Relaxed point defects in InSb3Se6 (P21/m)

Each is one defect in a periodic cell, named by the atoms that it adds and removes. Nearby atoms may have rearranged, and its site needn't be the most stable one. Unless it was free, the lattice is the bulk crystal's, which may come from another functional.

One Se vacancy (In6Sb18Se35, charge +2), relaxed in r2SCAN+rVV10:
59
Lattice="9.4238 3.988 0.5589 0 11.9641 0 -0.7389 -3.988 14.6239" pbc="T T T"
Sb 6.321 10.952 0.647
Sb 6.425 2.932 1.05
Sb 6.38 6.989 1.048
Se 0.299 2.979 1.276
Se 0.334 6.943 1.287
Se 0.349 10.97 1.285
Se 3.863 3.117 1.51
Se 3.827 6.869 1.528
Se 3.907 10.969 1.602
Se 6.494 8.866 2.908
Se 6.537 13.032 2.916
Se 6.531 4.968 3.131
Sb 9.126 4.953 3.533
Sb 9.105 8.933 3.479
Sb 9.157 12.976 3.465
Se 2.789 1.007 4.514
Se 2.78 4.987 4.529
Se 2.774 8.967 4.51
Sb 4.312 10.961 5.549
Sb 4.336 2.989 5.587
Sb 4.332 6.967 5.582
Se 8.921 2.995 6.146
Se 8.916 6.968 6.161
Se 8.893 10.965 6.163
In 1.05 0.999 6.615
In 1.033 4.986 6.602
In 1.035 8.959 6.598
Se 5.879 1.007 7.431
Se 5.864 4.998 7.458
Se 5.875 8.984 7.47
Se 2.793 2.993 7.711
Se 2.796 6.975 7.714
Se 2.802 10.963 7.69
In 7.617 3 8.526
In 7.64 6.993 8.532
In 7.633 10.976 8.55
Se -0.257 0.996 8.964
Se -0.239 4.995 8.965
Se -0.248 8.992 8.952
Sb 4.344 1.014 9.558
Sb 4.362 5.006 9.617
Sb 4.365 8.989 9.617
Se 5.897 2.974 10.656
Se 5.922 6.986 10.65
Se 5.893 10.998 10.654
Sb -0.325 -1.026 11.671
Sb -0.309 3.022 11.672
Sb -0.34 6.997 11.681
Se 2.225 6.983 12.216
Se 2.24 -0.84 12.412
Se 2.25 2.828 12.413
Se 4.851 4.922 13.617
Se 4.869 9.031 13.619
Se 8.247 1.017 13.791
Se 8.261 4.993 13.751
Se 8.36 8.966 13.829
Sb 1.753 1.009 14.448
Sb 2.348 4.999 14.371
Sb 2.366 8.995 14.379

One Se vacancy (In6Sb18Se35, charge -2), relaxed in r2SCAN+rVV10:
59
Lattice="9.4238 3.988 0.5589 0 11.9641 0 -0.7389 -3.988 14.6239" pbc="T T T"
Sb 6.323 2.978 0.876
Sb 6.373 6.975 0.912
Sb 6.345 10.967 0.939
Se 0.35 6.959 1.349
Se 0.375 2.966 1.395
Se 0.349 10.908 1.402
Se 3.83 2.981 1.599
Se 3.866 6.973 1.593
Se 3.828 10.983 1.594
Se 6.474 4.984 3.016
Se 6.487 8.973 2.973
Se 6.461 12.941 3.051
Sb 9.032 4.944 3.536
Sb 9.089 8.974 3.527
Sb 9.092 12.907 3.583
Se 2.645 0.971 4.434
Se 2.653 5.006 4.394
Se 2.6 8.971 4.351
Sb 4.108 7.021 5.215
Sb 4.436 2.534 5.603
Sb 4.51 11.494 5.67
Se 8.834 2.949 6.197
Se 8.923 6.941 6.182
Se 8.854 10.996 6.277
In 1.122 4.96 6.541
In 1.138 9.026 6.562
In 0.973 0.945 6.691
Se 6.007 9.068 7.448
Se 5.851 4.964 7.45
Se 2.863 7.043 7.573
Se 2.83 2.919 7.656
Se 2.823 11.045 7.667
In 7.463 2.812 8.549
In 7.565 6.921 8.502
In 7.923 10.782 8.739
Se -0.412 0.866 8.991
Se -0.054 4.777 9.003
Se -0.11 8.951 8.998
Sb 5.007 1.3 9.14
Sb 4.377 9.122 9.461
Sb 4.315 5.074 9.578
Se 6.008 11.098 10.548
Se 5.847 7.064 10.605
Se 5.607 3.177 10.959
Sb -0.428 -1.018 11.724
Sb -0.361 6.958 11.742
Sb -0.418 2.967 11.762
Se 2.15 -0.984 12.194
Se 2.147 2.976 12.22
Se 2.205 6.961 12.22
Se 4.839 0.967 13.638
Se 4.839 8.998 13.599
Se 4.849 5.011 13.671
Se 8.321 0.951 13.902
Se 8.305 4.954 13.922
Se 8.316 8.974 13.911
Sb 2.329 0.988 14.328
Sb 2.347 8.996 14.328
Sb 2.34 5.008 14.357

One Se vacancy (In6Sb18Se35, charge -1, atomic moments summing to 0.5 μB), relaxed in r2SCAN+rVV10:
59
Lattice="9.4238 3.988 0.5589 0 11.9641 0 -0.7389 -3.988 14.6239" pbc="T T T"
Sb 6.34 2.986 0.864
Sb 6.339 6.961 0.892
Sb 6.351 10.959 0.914
Se 0.346 6.96 1.305
Se 0.352 2.964 1.376
Se 0.348 10.951 1.358
Se 3.842 2.975 1.577
Se 3.835 6.986 1.575
Se 3.844 10.993 1.583
Se 6.451 4.982 3.018
Se 6.506 8.986 3.012
Se 6.505 12.959 3.021
Sb 9.012 4.955 3.52
Sb 9.09 8.98 3.5
Sb 9.082 12.935 3.501
Se 2.632 0.985 4.472
Se 2.778 5.053 4.485
Se 2.8 9.014 4.488
Sb 4.305 6.941 5.538
Sb 4.285 11.129 5.551
Sb 4.392 2.631 5.662
Se 8.814 2.924 6.198
Se 8.885 6.968 6.191
Se 8.868 11 6.283
In 1.105 4.964 6.549
In 0.938 0.941 6.649
In 1.094 9.016 6.593
Se 5.794 4.97 7.424
Se 5.923 9.074 7.417
Se 2.78 2.941 7.706
Se 2.811 7.051 7.704
Se 2.786 11.028 7.703
In 7.554 6.932 8.523
In 7.451 2.8 8.565
In 7.883 10.808 8.732
Se -0.412 0.883 8.951
Se -0.1 4.803 8.988
Se -0.152 8.959 9.001
Sb 4.94 1.281 9.119
Sb 4.363 9.122 9.512
Sb 4.294 5.057 9.614
Se 5.992 11.104 10.547
Se 5.843 7.06 10.613
Se 5.696 3.175 10.892
Sb -0.385 -1.006 11.707
Sb -0.398 2.961 11.746
Sb -0.345 6.965 11.715
Se 2.198 -0.977 12.172
Se 2.176 2.974 12.201
Se 2.225 6.972 12.171
Se 4.85 0.985 13.624
Se 4.87 5.006 13.641
Se 4.87 8.997 13.594
Se 8.354 0.971 13.875
Se 8.334 4.952 13.908
Se 8.35 8.973 13.887
Sb 2.339 1 14.307
Sb 2.362 4.994 14.318
Sb 2.368 9.002 14.299

One Sb vacancy (In6Sb17Se36, charge -3), loosely relaxed in r2SCAN+rVV10:
59
Lattice="9.4238 3.988 0.5589 0 11.9641 0 -0.7389 -3.988 14.6239" pbc="T T T"
Sb 6.316 2.988 0.809
Sb 6.319 6.958 0.836
Sb 6.315 10.966 0.828
Se 0.359 2.987 1.321
Se 0.357 6.982 1.368
Se 0.362 10.941 1.36
Se 3.825 10.968 1.547
Se 3.828 2.988 1.559
Se 3.836 6.983 1.58
Se 6.473 12.952 2.919
Se 6.516 4.971 2.976
Se 6.49 8.999 2.968
Sb 9.083 4.98 3.496
Sb 9.058 8.963 3.517
Sb 9.028 12.944 3.541
Se 2.744 4.971 4.511
Se 2.746 8.977 4.5
Se 2.888 0.995 4.567
Sb 4.219 6.965 5.481
Sb 4.452 2.909 5.713
Sb 4.442 11.023 5.71
Se 9.011 3.04 6.218
Se 8.964 6.959 6.225
Se 9.008 10.92 6.222
In 1.153 0.992 6.701
In 1.158 4.946 6.693
In 1.145 8.993 6.678
Se 6.111 0.996 6.927
Se 5.872 5.002 7.503
Se 5.881 8.954 7.506
Se 2.808 6.979 7.693
Se 2.829 2.958 7.762
Se 2.841 10.971 7.777
In 7.545 2.954 8.507
In 7.552 11.023 8.501
In 7.664 6.989 8.575
Se -0.255 0.978 8.996
Se -0.238 5.018 8.997
Se -0.263 8.987 8.976
Sb 4.503 4.871 9.764
Sb 4.504 9.115 9.762
Se 5.932 2.912 10.599
Se 5.945 11.055 10.61
Se 5.981 6.979 10.7
Sb -0.486 -0.97 11.646
Sb -0.501 6.977 11.633
Sb -0.416 3.006 11.677
Se 2.122 -0.99 12.199
Se 2.151 2.986 12.201
Se 2.114 6.976 12.193
Se 4.795 1.012 13.586
Se 4.785 4.966 13.572
Se 4.782 8.985 13.553
Se 8.24 1.002 13.817
Se 8.27 5.003 13.844
Se 8.267 8.984 13.842
Sb 2.3 0.997 14.323
Sb 2.284 4.999 14.29
Sb 2.27 8.994 14.257

One In vacancy (In5Sb18Se36, charge -3), relaxed in r2SCAN+rVV10:
59
Lattice="9.4238 3.988 0.5589 0 11.9641 0 -0.7389 -3.988 14.6239" pbc="T T T"
Sb 6.355 2.987 0.923
Sb 6.35 6.958 0.938
Sb 6.35 10.945 0.9
Se 0.347 2.978 1.436
Se 0.332 6.953 1.351
Se 0.346 10.966 1.432
Se 3.822 10.955 1.547
Se 3.829 3.01 1.564
Se 3.826 6.962 1.564
Se 6.454 8.98 3.035
Se 6.465 12.945 3.012
Se 6.502 4.981 3.083
Sb 9.049 12.937 3.548
Sb 9.041 8.95 3.579
Sb 9.099 4.97 3.693
Se 2.767 8.986 4.547
Se 2.745 0.996 4.616
Se 2.778 4.977 4.552
Sb 4.279 2.892 5.594
Sb 4.345 6.988 5.591
Sb 4.273 11.056 5.634
Se 8.803 2.922 6.124
Se 8.84 7.028 6.134
Se 8.956 10.962 6.205
In 1.015 4.872 6.588
In 1.005 9.08 6.58
Se 5.861 0.995 7.415
Se 5.929 5.028 7.41
Se 5.923 8.943 7.439
Se 2.808 6.981 7.707
Se 2.839 3.031 7.787
Se 2.8 10.919 7.798
In 7.782 3.131 8.537
In 7.635 10.955 8.531
In 7.741 6.899 8.559
Se -0.195 5.008 8.98
Se -0.244 8.974 8.958
Se -0.121 1.017 9.091
Sb 4.299 1.017 9.51
Sb 4.329 4.977 9.475
Sb 4.312 9 9.486
Se 5.92 2.987 10.531
Se 5.956 6.984 10.588
Se 5.883 10.976 10.58
Sb -0.382 -0.968 11.626
Sb -0.407 2.969 11.602
Sb -0.402 6.993 11.746
Se 2.211 -0.997 12.123
Se 2.198 2.98 12.097
Se 2.21 6.982 12.174
Se 4.884 1.004 13.618
Se 4.875 4.956 13.608
Se 4.88 8.987 13.622
Se 8.355 4.983 13.807
Se 8.361 1.01 13.899
Se 8.362 8.988 13.886
Sb 2.362 1.002 14.258
Sb 2.355 4.988 14.259
Sb 2.364 8.984 14.288

One interstitial Sb atom (In6Sb19Se36, charge +5), relaxed in r2SCAN+rVV10:
61
Lattice="9.4238 3.988 0.5589 0 11.9641 0 -0.7389 -3.988 14.6239" pbc="T T T"
Sb 6.433 6.807 0.722
Sb 6.399 11.06 0.706
Sb 6.444 2.958 0.98
Se 0.434 3.005 1.373
Se 3.836 2.999 1.396
Se 0.5 6.979 1.404
Se 0.459 10.943 1.43
Se 3.858 11.174 1.489
Se 3.919 6.707 1.583
Sb 4.285 8.964 2.656
Se 6.556 4.949 2.947
Se 6.503 12.981 2.933
Sb 0.028 4.981 2.978
Se 6.673 9.032 3.434
Sb 9.105 4.954 3.537
Sb 9.054 12.961 3.558
Se 2.771 0.981 4.58
Se 2.727 4.969 4.586
Se 2.7 8.972 4.636
Sb 4.272 2.958 5.567
Sb 4.388 6.871 5.776
Sb 4.394 11.086 5.778
Se 8.879 6.989 6.228
Se 8.918 2.966 6.255
Se 8.926 10.981 6.263
In 1.012 1.032 6.65
In 1.003 4.956 6.706
In 0.905 8.958 6.898
Se 5.814 0.968 7.428
Se 5.817 5.032 7.445
Se 5.823 8.959 7.454
Se 2.785 2.987 7.742
Se 2.722 6.983 7.779
Se 2.719 10.935 7.775
In 7.634 3.057 8.592
In 7.614 6.997 8.594
In 7.586 10.924 8.589
Se -0.25 1.026 9.04
Se -0.28 4.996 9.077
Se -0.407 8.971 9.16
Sb 4.277 1.02 9.573
Sb 4.278 5.015 9.598
Sb 4.306 8.97 9.61
Se 5.844 3.007 10.581
Se 5.855 6.974 10.641
Se 5.823 10.969 10.633
Sb -0.522 -0.954 11.72
Sb -0.529 3 11.676
Sb -0.551 6.974 11.715
Se 2.161 2.999 11.911
Se 2.128 6.964 11.938
Se 2.201 -0.974 12.007
Se 4.962 1.021 13.522
Se 4.946 8.941 13.539
Se 4.913 4.964 13.553
Sb 2.294 4.994 13.717
Sb 2.37 0.914 13.965
Se 8.451 1.041 13.959
Se 8.455 5.002 13.963
Se 8.437 8.94 13.966
Sb 2.371 9.151 14.036

One interstitial Sb atom (In6Sb19Se36, charge +3), loosely relaxed in r2SCAN+rVV10:
61
Lattice="9.4238 3.988 0.5589 0 11.9641 0 -0.7389 -3.988 14.6239" pbc="T T T"
Sb 6.55 6.775 0.452
Sb 6.497 2.941 0.821
Se 0.576 10.926 1.348
Se 0.68 2.96 1.401
Se 3.963 2.998 1.479
Se 0.766 6.99 1.458
Se 4.096 10.918 1.519
Se 4.142 6.972 1.562
Se 7.286 8.965 2.203
Se 6.646 12.884 2.739
Se 6.686 5.004 2.75
Sb 0.202 4.972 3.053
Sb 4.947 8.955 3.1
Sb 9.203 4.931 3.456
Sb 9.153 12.953 3.471
Se 2.718 0.992 4.613
Se 2.726 5.001 4.635
Se 2.506 9.008 4.802
Sb 4.262 2.948 5.686
Sb 4.162 10.999 5.838
Sb 4.178 7.019 5.878
Se 8.798 7.003 6.231
Se 8.757 10.925 6.243
Se 8.742 3.025 6.253
In 0.914 1.016 6.646
In 0.934 4.979 6.708
In 0.767 8.974 6.755
Se 5.729 0.997 7.475
Se 5.719 5.045 7.497
Se 5.697 8.971 7.529
Se 2.701 3 7.795
Se 2.593 6.968 7.929
Se 2.607 10.995 7.917
In 7.517 3.059 8.601
In 7.527 6.989 8.592
In 7.519 10.948 8.603
Se -0.329 1.03 9.036
Se -0.36 4.988 9.062
Se -0.426 8.986 9.089
Sb 4.201 1.028 9.62
Sb 4.224 5.018 9.68
Sb 4.236 8.975 9.717
Se 5.82 3 10.638
Se 5.793 10.99 10.644
Se 5.825 6.988 10.677
Sb -0.563 -0.97 11.703
Sb -0.463 3.006 11.672
Sb -0.504 6.966 11.724
Se 2.151 2.98 12.092
Se 2.105 6.958 12.14
Se 2.083 -1.004 12.2
Se 4.821 0.912 13.423
Se 4.873 4.957 13.379
Se 4.783 9.038 13.423
Se 8.369 1.03 13.938
Se 8.421 5.011 13.926
Se 8.387 8.945 13.937
Sb 2.356 4.986 14.044
Sb 2.328 0.922 14.124
Sb 2.322 9.123 14.242
Sb 5.768 7.085 15.001

One interstitial Sb atom (In6Sb19Se36, charge +2, atomic moments summing to 0.5 μB), loosely relaxed in r2SCAN+rVV10:
61
Lattice="9.4238 3.988 0.5589 0 11.9641 0 -0.7389 -3.988 14.6239" pbc="T T T"
Sb 6.483 6.746 0.409
Sb 6.507 11.046 0.39
Sb 6.499 2.933 0.817
Se 0.691 2.968 1.409
Se 0.739 7.025 1.446
Se 4.069 6.951 1.439
Se 0.57 10.953 1.355
Se 3.974 2.978 1.477
Se 4.105 10.882 1.542
Se 7.275 8.892 2.208
Se 6.647 5.008 2.742
Se 6.645 12.892 2.756
Sb 0.149 5.002 3.02
Sb 5.046 9.179 3.319
Sb 9.168 4.958 3.451
Sb 9.152 12.985 3.482
Se 2.714 0.97 4.606
Se 2.721 4.995 4.62
Se 2.509 9.004 4.811
Sb 4.256 2.925 5.667
Sb 4.181 6.982 5.827
Sb 4.179 10.959 5.854
Se 8.795 6.996 6.212
Se 8.776 10.955 6.238
Se 8.773 3.013 6.262
In 0.926 1.018 6.651
In 0.92 4.978 6.684
In 0.81 8.982 6.811
Se 5.732 1.019 7.49
Se 5.714 5.039 7.493
Se 5.699 8.974 7.502
Se 2.693 2.994 7.775
Se 2.606 6.954 7.903
Se 2.572 10.992 8.005
In 7.515 3.043 8.595
In 7.532 6.984 8.579
In 7.505 10.942 8.584
Se -0.34 1.029 9.027
Se -0.362 4.991 9.041
Se -0.453 8.966 9.105
Sb 4.19 1.037 9.638
Sb 4.243 5.027 9.705
Sb 4.181 9.004 9.668
Se 5.828 3.009 10.648
Se 5.827 7.006 10.647
Se 5.772 10.978 10.623
Sb -0.511 -0.97 11.708
Sb -0.43 3.002 11.69
Sb -0.477 6.968 11.731
Se 2.173 2.97 12.107
Se 2.117 6.963 12.119
Se 2.116 -1.039 12.153
Se 4.809 0.858 13.38
Se 4.867 4.97 13.365
Se 4.804 9.01 13.431
Se 8.379 1.031 13.933
Se 8.414 5.015 13.92
Se 8.39 8.943 13.943
Sb 2.371 4.931 14.117
Sb 2.306 9.13 14.149
Sb 2.374 0.992 14.271

One interstitial In atom (In7Sb18Se36, charge +3), relaxed in r2SCAN+rVV10:
61
Lattice="9.4238 3.988 0.5589 0 11.9641 0 -0.7389 -3.988 14.6239" pbc="T T T"
Sb 6.226 2.959 0.625
Sb 6.273 6.965 0.839
Sb 6.579 10.907 1.048
Se 3.942 10.967 1.098
Se 3.76 2.967 1.384
Se 3.741 6.99 1.421
Se 0.244 2.956 1.501
Se 0.236 6.983 1.516
Se 0.151 10.989 1.614
Se 6.372 8.999 2.985
In 2.318 10.972 3.038
Se 6.285 12.844 3.021
Se 6.232 5.071 3.207
Sb 8.95 8.932 3.601
Sb 8.719 5.128 3.745
Sb 8.763 12.836 3.723
Se 2.828 4.973 4.545
Se 2.716 1.02 4.631
Se 2.692 8.933 4.604
Sb 4.495 6.818 5.601
Sb 4.51 3.129 5.653
Sb 4.497 10.971 5.868
Se 8.792 2.985 6.347
Se 8.841 7.002 6.337
Se 8.87 10.947 6.291
In 1.105 4.999 6.642
In 0.998 0.986 6.674
In 1.004 8.97 6.679
Se 5.797 4.991 7.293
Se 5.839 0.969 7.424
Se 5.856 8.999 7.456
Se 2.807 2.946 7.682
Se 2.823 7.011 7.676
Se 2.751 10.947 7.821
In 7.661 10.958 8.662
In 7.783 2.978 8.776
In 7.787 7.057 8.753
Se -0.155 1.027 9.095
Se -0.119 5.043 9.064
Se -0.175 8.937 9.095
Sb 4.207 5.014 9.481
Sb 4.275 0.99 9.564
Sb 4.285 9.01 9.585
Se 5.821 3.038 10.521
Se 5.839 6.927 10.527
Se 5.861 10.985 10.627
Sb -0.464 -0.973 11.805
Sb -0.442 3.001 11.811
Sb -0.378 6.98 11.754
Se 2.182 -0.948 11.933
Se 2.211 2.937 11.938
Se 2.273 6.977 11.906
Se 4.879 1.004 13.506
Se 5.022 4.919 13.547
Se 4.977 8.992 13.48
Sb 2.437 4.863 13.922
Sb 2.379 9.073 13.867
Se 8.476 0.983 13.996
Se 8.52 9.002 14.028
Se 8.474 4.999 14.056
Sb 2.345 1.002 14.203

One interstitial In atom (In7Sb18Se36, charge +1), relaxed in r2SCAN+rVV10:
61
Lattice="9.4238 3.988 0.5589 0 11.9641 0 -0.7389 -3.988 14.6239" pbc="T T T"
Sb 6.096 6.962 0.922
Sb 6.264 10.927 0.876
Sb 5.987 2.972 0.968
Se -0.003 2.981 1.321
Se 3.677 10.947 1.286
Se 3.427 2.962 1.438
Se 0.067 6.987 1.353
Se 3.553 7.001 1.441
Se 9.15 14.948 1.662
Se 6.244 9.016 3.046
Se 6.125 12.854 3.068
Se 6.096 5.036 3.161
In 1.739 10.989 3.229
Sb 8.667 5.001 3.461
Sb 8.816 8.961 3.522
Sb 8.683 12.946 3.463
Se 2.957 4.985 4.642
Se 2.996 1.072 4.684
Se 2.998 8.908 4.681
Sb 4.559 6.897 5.735
Sb 4.563 3.064 5.758
Sb 4.55 10.966 5.775
Se 9.041 6.957 6.248
Se 9.061 10.981 6.249
Se 9.038 2.982 6.318
In 1.177 4.973 6.645
In 1.179 1.002 6.68
In 1.194 8.956 6.695
Se 6.007 1.002 7.525
Se 6.002 8.987 7.52
Se 6.008 5.001 7.578
Se 2.943 3.003 7.841
Se 2.946 6.961 7.841
Se 2.914 10.965 7.837
In 7.756 6.99 8.624
In 7.762 10.977 8.605
In 7.77 2.996 8.67
Se -0.091 1.016 9.038
Se -0.093 4.988 9.013
Se -0.088 8.964 9.057
Sb 4.449 0.996 9.667
Sb 4.41 4.997 9.686
Sb 4.442 8.976 9.664
Se 6.003 2.977 10.713
Se 5.999 6.996 10.709
Se 6.025 10.968 10.689
Sb -0.372 -0.963 11.637
Sb -0.36 2.986 11.627
Sb -0.345 6.99 11.601
Se 2.286 6.964 11.918
Se 2.256 -0.977 11.974
Se 2.266 2.967 11.955
Se 4.82 0.966 13.628
Se 4.882 4.95 13.576
Se 4.877 9.016 13.601
Se 8.396 1.012 13.783
Se 8.385 5.004 13.845
Se 8.409 8.968 13.79
Sb 2.297 4.935 13.99
Sb 2.28 9.01 13.978
Sb 2.257 1.007 14.141

One interstitial In atom (In7Sb18Se36, charge +2, atomic moments summing to 0.6 μB), relaxed in r2SCAN+rVV10:
61
Lattice="9.4238 3.988 0.5589 0 11.9641 0 -0.7389 -3.988 14.6239" pbc="T T T"
Sb 6.14 2.962 0.741
Sb 6.209 6.957 0.869
Sb 6.433 10.903 0.935
Se 3.823 10.961 1.225
Se 0.179 2.981 1.395
Se 0.183 6.984 1.406
Se 0.028 10.957 1.362
Se 3.66 2.971 1.46
Se 3.682 7 1.475
Se 6.355 9.009 2.989
Se 6.245 12.856 3.007
Se 6.234 5.056 3.122
In 2.043 10.974 3.116
Sb 8.938 8.955 3.543
Sb 8.739 5.087 3.596
Sb 8.745 12.864 3.593
Se 2.876 1.034 4.648
Se 2.907 4.98 4.603
Se 2.882 8.936 4.653
Sb 4.527 3.075 5.69
Sb 4.52 6.859 5.687
Sb 4.53 10.958 5.806
Se 8.955 2.982 6.293
Se 8.954 6.976 6.255
Se 8.969 10.965 6.259
In 1.137 4.981 6.637
In 1.101 1 6.668
In 1.103 8.965 6.681
Se 5.937 0.997 7.482
Se 5.921 5.004 7.483
Se 5.932 8.997 7.484
Se 2.885 2.98 7.757
Se 2.883 6.978 7.764
Se 2.845 10.96 7.819
In 7.732 6.992 8.642
In 7.719 10.964 8.63
In 7.747 2.985 8.669
Se -0.14 1.012 9.04
Se -0.128 4.99 9.01
Se -0.142 8.962 9.057
Sb 4.372 1.001 9.618
Sb 4.336 5.008 9.615
Sb 4.371 8.997 9.629
Se 5.923 3.003 10.637
Se 5.927 6.979 10.646
Se 5.945 10.975 10.661
Sb -0.467 -0.967 11.712
Sb -0.437 2.993 11.708
Sb -0.413 6.985 11.681
Se 2.162 -0.96 12.019
Se 2.195 2.949 12.018
Se 2.214 6.984 11.989
Se 4.871 8.996 13.539
Se 4.813 0.987 13.556
Se 4.894 4.947 13.57
Se 8.354 0.995 13.876
Se 8.367 5.005 13.929
Se 8.378 8.982 13.889
Sb 2.318 4.901 14.017
Sb 2.282 9.055 13.981
Sb 2.282 1.013 14.251

Se in place of one Sb atom (In6Sb17Se37, charge +1), loosely relaxed in r2SCAN+rVV10:
60
Lattice="9.4238 3.988 0.5589 0 11.9641 0 -0.7389 -3.988 14.6239" pbc="T T T"
Sb 6.333 3.004 0.818
Sb 6.318 10.935 0.819
Sb 6.354 6.969 0.979
Se 0.241 7.054 1.287
Se 0.255 10.864 1.306
Se 0.336 2.989 1.412
Se 3.858 2.966 1.584
Se 3.822 6.979 1.584
Se 3.839 10.981 1.577
Se 6.463 4.968 3.045
Se 6.451 8.979 3.042
Se 6.574 12.962 3.019
Se 8.937 12.956 3.248
Sb 9.017 4.958 3.543
Sb 9.007 8.987 3.54
Se 2.775 0.99 4.533
Se 2.773 4.985 4.536
Se 2.759 8.969 4.516
Sb 4.319 2.985 5.591
Sb 4.325 6.979 5.569
Sb 4.32 10.934 5.572
Se 8.915 2.965 6.159
Se 8.927 6.97 6.163
Se 8.916 10.979 6.18
In 1.03 0.963 6.612
In 1.034 4.999 6.618
In 1.039 8.97 6.608
Se 5.87 1.007 7.449
Se 5.871 4.99 7.441
Se 5.88 8.979 7.448
Se 2.783 2.985 7.721
Se 2.802 6.978 7.72
Se 2.804 10.956 7.719
In 7.633 2.994 8.53
In 7.638 6.979 8.543
In 7.651 10.991 8.55
Se -0.248 0.99 8.971
Se -0.248 4.988 8.982
Se -0.232 9.003 8.986
Sb 4.339 1.015 9.59
Sb 4.338 4.997 9.587
Sb 4.351 8.984 9.592
Se 5.898 2.995 10.625
Se 5.904 6.976 10.629
Se 5.906 10.976 10.626
Sb -0.317 2.976 11.715
Sb -0.325 7.007 11.704
Sb -0.369 -0.987 11.833
Se 2.216 -0.997 12.16
Se 2.264 2.99 12.188
Se 2.251 6.964 12.159
Se 4.906 1.005 13.621
Se 4.889 4.971 13.629
Se 4.885 8.972 13.578
Se 8.359 8.976 13.809
Se 8.409 0.953 13.985
Se 8.417 5.049 14.001
Sb 2.392 1.001 14.306
Sb 2.366 4.986 14.289
Sb 2.379 8.984 14.292

Se in place of one In atom (In5Sb18Se37, charge +1), loosely relaxed in r2SCAN+rVV10:
60
Lattice="9.4238 3.988 0.5589 0 11.9641 0 -0.7389 -3.988 14.6239" pbc="T T T"
Sb 6.306 2.985 0.905
Sb 6.306 6.964 0.902
Sb 6.304 10.962 0.903
Se 0.292 3.01 1.313
Se 0.289 10.943 1.282
Se 0.3 6.976 1.411
Se 3.789 6.978 1.548
Se 3.788 2.987 1.556
Se 3.788 10.972 1.554
Se 6.424 4.983 3.042
Se 6.398 8.972 3.056
Se 6.412 12.969 3.054
Sb 9.016 4.972 3.429
Sb 8.966 8.944 3.509
Sb 8.979 12.99 3.495
Se 2.735 0.992 4.469
Se 2.751 4.982 4.534
Se 2.783 8.96 4.53
Sb 4.354 6.958 5.549
Sb 4.322 10.972 5.512
Sb 4.281 2.957 5.557
Se 9.051 3.107 6.226
Se 8.999 6.839 6.234
Se 8.945 10.974 6.2
In 1.073 4.995 6.649
Se 1.077 0.979 6.652
In 1.104 8.945 6.658
Se 5.912 1.03 7.444
Se 5.89 8.983 7.404
Se 5.891 4.972 7.474
Se 2.781 2.968 7.746
Se 2.843 6.962 7.727
Se 2.841 10.987 7.707
In 7.644 2.996 8.582
In 7.637 6.974 8.579
In 7.646 10.99 8.552
Se -0.166 0.993 8.976
Se -0.247 4.986 8.971
Se -0.216 8.987 8.983
Sb 4.373 1.015 9.606
Sb 4.354 4.988 9.627
Sb 4.366 8.98 9.583
Se 5.916 10.957 10.633
Se 5.923 3.003 10.674
Se 5.895 6.986 10.658
Sb -0.341 -0.954 11.723
Sb -0.349 2.975 11.714
Sb -0.338 6.981 11.691
Se 2.24 -1 12.125
Se 2.235 2.992 12.122
Se 2.24 6.98 12.123
Se 4.865 0.996 13.618
Se 4.867 4.989 13.627
Se 4.861 8.97 13.626
Se 8.349 1.009 13.829
Se 8.361 8.964 13.844
Se 8.385 5.008 13.915
Sb 2.349 1.003 14.266
Sb 2.344 4.992 14.26
Sb 2.342 8.984 14.27

Sb in place of one Se atom (In6Sb19Se35, charge -1), relaxed in r2SCAN+rVV10:
60
Lattice="9.4238 3.988 0.5589 0 11.9641 0 -0.7389 -3.988 14.6239" pbc="T T T"
Sb 6.317 2.978 0.906
Sb 6.335 6.974 0.908
Sb 6.316 10.956 0.93
Se 0.334 2.989 1.311
Se 0.323 6.975 1.347
Se 0.325 10.944 1.332
Se 3.81 2.995 1.59
Se 3.826 6.974 1.589
Se 3.807 10.967 1.6
Se 6.487 4.989 3.03
Se 6.46 8.962 3.03
Se 6.461 12.963 3.076
Sb 9.071 4.977 3.482
Sb 9.057 8.96 3.502
Sb 9.06 12.948 3.53
Se 2.844 0.997 4.514
Se 2.702 5.003 4.483
Se 2.717 8.948 4.488
Sb 4.42 2.944 5.542
Sb 4.239 6.968 5.47
Sb 4.423 11.001 5.571
Se 8.984 3.026 6.166
Se 8.935 6.965 6.181
Se 8.969 10.936 6.177
In 1.101 1.006 6.608
In 1.08 4.962 6.617
In 1.067 8.974 6.615
Sb 5.898 1.012 7.318
Se 5.898 5.019 7.45
Se 5.892 8.948 7.431
Se 2.818 3.011 7.67
Se 2.815 6.966 7.694
Se 2.818 10.937 7.68
In 7.643 6.973 8.533
In 7.654 10.981 8.547
In 7.663 2.99 8.553
Se -0.221 0.991 8.969
Se -0.252 4.994 8.975
Se -0.177 8.972 9.012
Sb 4.364 4.995 9.578
Sb 4.356 8.993 9.555
Sb 4.321 1.02 9.686
Se 5.902 6.981 10.628
Se 5.896 3.012 10.68
Se 5.891 10.955 10.663
Sb -0.382 -0.988 11.714
Sb -0.376 3.001 11.713
Sb -0.374 6.985 11.702
Se 2.189 -1.011 12.197
Se 2.197 3.01 12.202
Se 2.2 6.975 12.192
Se 4.854 0.984 13.634
Se 4.842 5.003 13.649
Se 4.833 8.967 13.642
Se 8.328 0.997 13.864
Se 8.338 4.999 13.879
Se 8.321 8.978 13.863
Sb 2.343 1.004 14.319
Sb 2.329 4.996 14.329
Sb 2.325 8.98 14.321
